Relaxed surfaces of TiZnFe4Ga2Co4 (I-4m2)

Miller indices refer to the conventional cell with roughly a = 4.1 Å, c = 17.3 Å. A slab's termination, or an adsorbate's site, needn't be the most stable one. Unless it was free, the lattice is the bulk crystal's, which may come from another functional.

A (100) slab (24 Co, 24 Fe, 12 Ga, 6 Ti and 6 Zn atoms, net moment 90.6 μB), relaxed in r2SCAN:
72
Lattice="4.0625 0 0 0 17.4363 0 0 0 24.8563" pbc="T T F"
Ga 0 3.105 7.18
Fe 2.031 7.213 7.151
Ga 0 14.391 7.16
Zn 0 8.694 7.316
Ti 0 17.294 7.256
Co 2.031 4.434 7.414
Co 2.031 10.22 7.425
Co 2.031 13.07 7.409
Fe 2.031 1.695 7.46
Fe 0 5.792 7.517
Fe 0 11.647 7.461
Co 2.031 15.796 7.488
Co 0 1.518 9.202
Fe 0 15.906 9.221
Ti 2.031 8.678 9.336
Zn 2.031 0.001 9.375
Fe 2.031 2.987 9.434
Co 0 4.373 9.395
Ga 2.031 5.78 9.413
Co 0 7.198 9.444
Fe 0 10.21 9.375
Ga 2.031 11.679 9.418
Co 0 13.074 9.373
Fe 2.031 14.439 9.459
Ti 0 0.015 11.359
Fe 2.031 1.522 11.377
Ga 0 2.95 11.376
Co 2.031 4.385 11.444
Fe 0 5.776 11.441
Fe 2.031 7.222 11.44
Zn 0 8.749 11.444
Co 2.031 10.233 11.432
Fe 0 11.646 11.433
Co 2.031 13.058 11.441
Ga 0 14.478 11.373
Co 2.031 15.905 11.415
Zn 2.031 0.031 13.412
Co 0 1.515 13.424
Fe 2.031 2.928 13.423
Co 0 4.34 13.415
Co 0 7.187 13.442
Co 0 13.103 13.412
Fe 2.031 14.494 13.415
Fe 0 15.94 13.416
Ga 2.031 5.76 13.483
Ti 2.031 8.733 13.497
Fe 0 10.24 13.479
Ga 2.031 11.668 13.48
Ga 0 2.961 15.439
Fe 0 5.721 15.398
Fe 0 11.706 15.423
Ga 0 14.498 15.444
Co 2.031 15.917 15.413
Fe 2.031 1.492 15.481
Co 2.031 4.356 15.483
Zn 0 8.719 15.482
Co 2.031 13.091 15.461
Ti 0 17.396 15.52
Fe 2.031 7.188 15.635
Co 2.031 10.237 15.654
Fe 2.031 14.51 17.339
Co 0 1.502 17.431
Fe 2.031 2.929 17.395
Co 0 4.352 17.448
Co 0 7.078 17.369
Fe 0 10.414 17.397
Co 0 13.152 17.442
Zn 2.031 17.412 17.54
Ti 2.031 8.576 17.6
Ga 2.031 5.673 17.697
Ga 2.031 11.823 17.676
Fe 0 15.931 17.705

A (001) slab (8 Co, 8 Fe, 4 Ga, 2 Ti and 2 Zn atoms, net moment 29.1 μB), relaxed in r2SCAN with the first 12 atoms held:
24
Lattice="4.0625 0 0 0 4.0625 0 0 0 30.6118" pbc="T T F"
Fe 0 0 11.593
Ga 2.031 2.031 11.561
Co 2.031 0 13.003
Fe 0 2.031 13.019
Zn 0 0 14.544
Ti 2.031 2.031 14.544
Fe 2.031 0 16.068
Co 0 2.031 16.084
Fe 0 0 17.495
Ga 2.031 2.031 17.526
Co 2.031 0 18.903
Co 0 2.031 18.903
Fe 0 2.031 7.196
Co 2.031 0 7.446
Ga 0 0 8.804
Fe 2.031 2.031 8.768
Co 2.031 0 10.196
Co 0 2.031 10.182
Ga 0 0 20.281
Fe 2.031 2.031 20.307
Fe 2.031 0 21.765
Co 0 2.031 21.756
Ti 0 0 23.148
Zn 2.031 2.031 23.154

A (101) slab (12 Co, 12 Fe, 6 Ga, 3 Ti and 3 Zn atoms, net moment 44.5 μB), relaxed in r2SCAN with the first 14 atoms held:
36
Lattice="4.0625 0 0 -2.0313 8.9516 0 0 0 26.2237" pbc="T T F"
Ti 2.031 8.03 10.961
Fe 2.031 0.563 11.307
Ga 0 1.983 11.637
Co 2.031 3.324 11.95
Fe 0 4.695 12.269
Fe 2.031 6.084 12.593
Zn 0 7.569 12.939
Co 0 0.117 13.288
Fe 2.031 1.491 13.608
Co 0 2.863 13.928
Ga 2.031 4.203 14.24
Co 0 5.608 14.568
Ti 2.031 7.108 14.917
Fe 0 8.593 15.263
Fe 2.031 1.506 7.625
Ga 0 3.016 7.616
Co 2.031 4.253 8.042
Fe 2.031 7.038 8.44
Fe 0 5.582 8.481
Zn 0 8.382 8.995
Co 0 1.026 9.146
Fe 2.031 2.441 9.734
Co 0 3.786 10.005
Ga 2.031 5.159 10.298
Co 0 6.521 10.667
Ga 0 1.057 15.574
Co 2.031 2.402 15.918
Fe 0 3.752 16.135
Fe 2.031 5.165 16.686
Zn 0 6.72 16.947
Co 2.031 8.134 17.237
Fe 2.031 0.566 17.478
Co 0 1.94 17.845
Co 0 4.601 18.299
Ga 2.031 3.185 18.356
Ti 2.031 6.072 18.799

A (116) slab (24 Co, 24 Fe, 12 Ga, 6 Ti and 6 Zn atoms, net moment 89.6 μB), relaxed in r2SCAN:
72
Lattice="5.7453 0 0 0 12.2586 0 0 0 25.0373" pbc="T T F"
Fe 1.386 0.141 7.162
Ga 0.081 10.308 7.185
Co 4.304 0.088 7.344
Zn 0.007 2.226 7.333
Ga 5.652 6.44 7.331
Ti 2.914 2.269 7.441
Fe 2.791 10.382 7.436
Fe 1.292 4.423 7.528
Co 1.453 8.286 7.486
Co 4.406 4.333 7.623
Fe 2.961 6.348 7.565
Co 4.307 8.451 7.593
Ti 0.016 0.181 9.323
Fe 4.324 10.281 9.259
Zn 2.863 0.151 9.38
Co 1.463 2.276 9.448
Fe 4.275 2.266 9.41
Co 1.419 6.265 9.441
Co 1.416 10.325 9.365
Co 4.34 6.3 9.509
Fe 0.048 8.282 9.519
Ga 2.839 8.265 9.519
Fe 0.003 4.263 9.6
Ga 2.88 4.315 9.561
Zn 5.724 10.377 11.431
Fe 1.413 0.222 11.453
Co 4.326 0.238 11.476
Fe 2.891 2.244 11.484
Ga 5.739 2.276 11.486
Co 1.456 4.258 11.548
Ga 0.022 6.246 11.52
Fe 2.868 6.285 11.524
Fe 1.429 8.295 11.528
Co 4.319 8.271 11.51
Ti 2.87 10.376 11.461
Co 4.3 4.274 11.564
Ga 2.894 0.237 13.517
Fe 5.74 0.199 13.513
Co 1.428 2.21 13.473
Co 4.328 2.226 13.489
Fe 4.301 10.447 13.51
Co 1.446 10.472 13.527
Fe 0.019 4.24 13.553
Ga 2.867 4.207 13.551
Co 1.453 6.245 13.562
Fe 4.286 6.262 13.584
Zn 2.851 8.365 13.606
Ti 5.743 8.367 13.576
Fe 2.876 2.221 15.437
Co 1.467 0.184 15.528
Ga 0.008 2.169 15.476
Fe 2.921 10.461 15.519
Ga 5.711 10.478 15.518
Co 4.292 0.218 15.596
Fe 1.402 4.217 15.628
Co 4.336 4.208 15.589
Ti 2.889 6.303 15.715
Zn 5.736 6.333 15.657
Co 4.288 8.418 15.672
Fe 1.451 8.461 15.778
Co 1.533 2.151 17.415
Co 1.434 10.291 17.444
Fe 0.088 0.136 17.472
Fe 4.165 2.061 17.509
Ti 0.042 4.215 17.596
Fe 5.664 8.36 17.602
Co 4.325 10.456 17.551
Ga 2.779 0.043 17.706
Zn 2.88 4.257 17.704
Co 1.431 6.396 17.693
Fe 4.259 6.343 17.875
Ga 2.953 8.434 17.853

A (112) slab (16 Co, 16 Fe, 8 Ga, 4 Ti and 4 Zn atoms, net moment 61.5 μB), relaxed in r2SCAN:
48
Lattice="5.7453 0 0 0 9.1792 0 0 0 24.752" pbc="T T F"
Fe 4.055 0.468 7.372
Ga 0.025 4.474 7.411
Fe 2.873 4.594 7.505
Co 1.57 0.342 7.629
Zn 2.892 7.382 8.117
Ti 5.72 7.409 8.165
Co 1.505 2.718 8.282
Co 4.266 2.783 8.281
Co 1.427 5.529 9.111
Fe 4.328 5.544 9.09
Ga 5.695 1.097 9.287
Fe 2.934 1.074 9.394
Fe 1.396 8.363 9.935
Co 4.344 8.351 10.03
Fe 0.003 3.727 10.103
Ga 2.88 3.704 10.11
Ti 2.875 6.489 10.968
Zn 5.742 6.485 10.976
Co 1.431 1.959 11.085
Co 4.332 1.954 11.1
Fe 0.022 0.068 11.865
Ga 2.87 0.082 11.854
Fe 1.427 4.617 11.915
Co 4.32 4.606 11.931
Fe 4.3 7.448 12.837
Co 1.447 7.459 12.821
Fe 2.894 2.818 12.887
Ga 5.743 2.804 12.898
Co 1.459 0.932 13.652
Co 4.304 0.928 13.667
Ti 0.002 5.576 13.784
Zn 2.87 5.581 13.776
Fe 2.876 8.339 14.649
Ga 0.008 8.362 14.642
Co 1.471 3.714 14.722
Fe 4.268 3.702 14.816
Fe 0.062 1.812 15.358
Ga 2.823 1.789 15.465
Co 4.299 6.536 15.641
Fe 1.455 6.521 15.662
Co 1.394 0.104 16.471
Co 4.378 0.169 16.47
Zn 0.02 4.684 16.635
Ti 2.847 4.657 16.587
Co 4.443 2.544 17.123
Fe 0 7.472 17.247
Ga 2.898 7.592 17.341
Fe 1.183 2.419 17.38

A (114) slab (20 Co, 20 Fe, 10 Ga, 5 Ti and 5 Zn atoms, net moment 74.9 μB), relaxed in r2SCAN with the first 23 atoms held:
60
Lattice="5.7453 0 0 2.8726 10.441 0 0 0 26.2963" pbc="T T F"
Co 1.436 4.614 11.038
Fe 4.309 4.601 11.03
Zn 2.873 2.538 11.39
Ti 5.745 2.538 11.39
Co 1.436 0.461 11.742
Fe 4.309 0.474 11.75
Ga 5.745 8.907 12.147
Fe 2.873 8.934 12.165
Co 4.309 6.968 12.589
Co 7.182 6.968 12.589
Fe 2.873 5.001 13.014
Ga 5.745 5.028 13.031
Fe 1.436 3.02 13.428
Co 4.309 3.033 13.437
Ti 2.873 0.957 13.789
Zn 5.745 0.957 13.789
Fe 4.309 9.334 14.149
Co 7.182 9.321 14.14
Ga 2.873 7.326 14.546
Fe 5.745 7.353 14.563
Co 4.309 5.387 14.988
Co 7.182 5.387 14.988
Fe 5.745 3.421 15.412
Ga 2.917 1.594 7.406
Fe 5.705 1.633 7.543
Co 7.202 10.109 7.854
Co 4.275 10.194 7.854
Ga 5.683 8.22 8.081
Fe 2.921 8.159 8.297
Fe 7.029 6.233 8.62
Co 4.403 6.204 8.773
Zn 5.753 4.072 8.934
Ti 2.902 4.154 8.998
Fe 1.45 2.051 9.327
Co 4.293 2.064 9.368
Fe 2.872 0.063 9.799
Ga 5.736 0.051 9.809
Co 4.321 8.534 10.186
Co 7.173 8.525 10.153
Ga 2.858 6.598 10.639
Fe 5.767 6.588 10.681
Ga 2.865 3.452 15.449
Fe 4.321 1.447 15.841
Co 1.418 1.455 15.836
Ti 2.873 9.812 16.23
Zn 5.733 9.835 16.192
Co 4.35 7.757 16.538
Fe 7.13 7.751 16.584
Ga 5.713 5.723 16.916
Fe 2.896 5.804 16.861
Co 4.288 3.827 17.435
Co 1.477 3.88 17.481
Fe 2.882 1.784 17.691
Ga 5.752 1.905 17.886
Co 7.183 10.242 18.185
Fe 4.259 10.271 18.349
Ti 5.783 8.104 18.51
Zn 2.901 8.112 18.601
Co 7.283 5.938 18.784
Fe 4.107 5.791 18.922
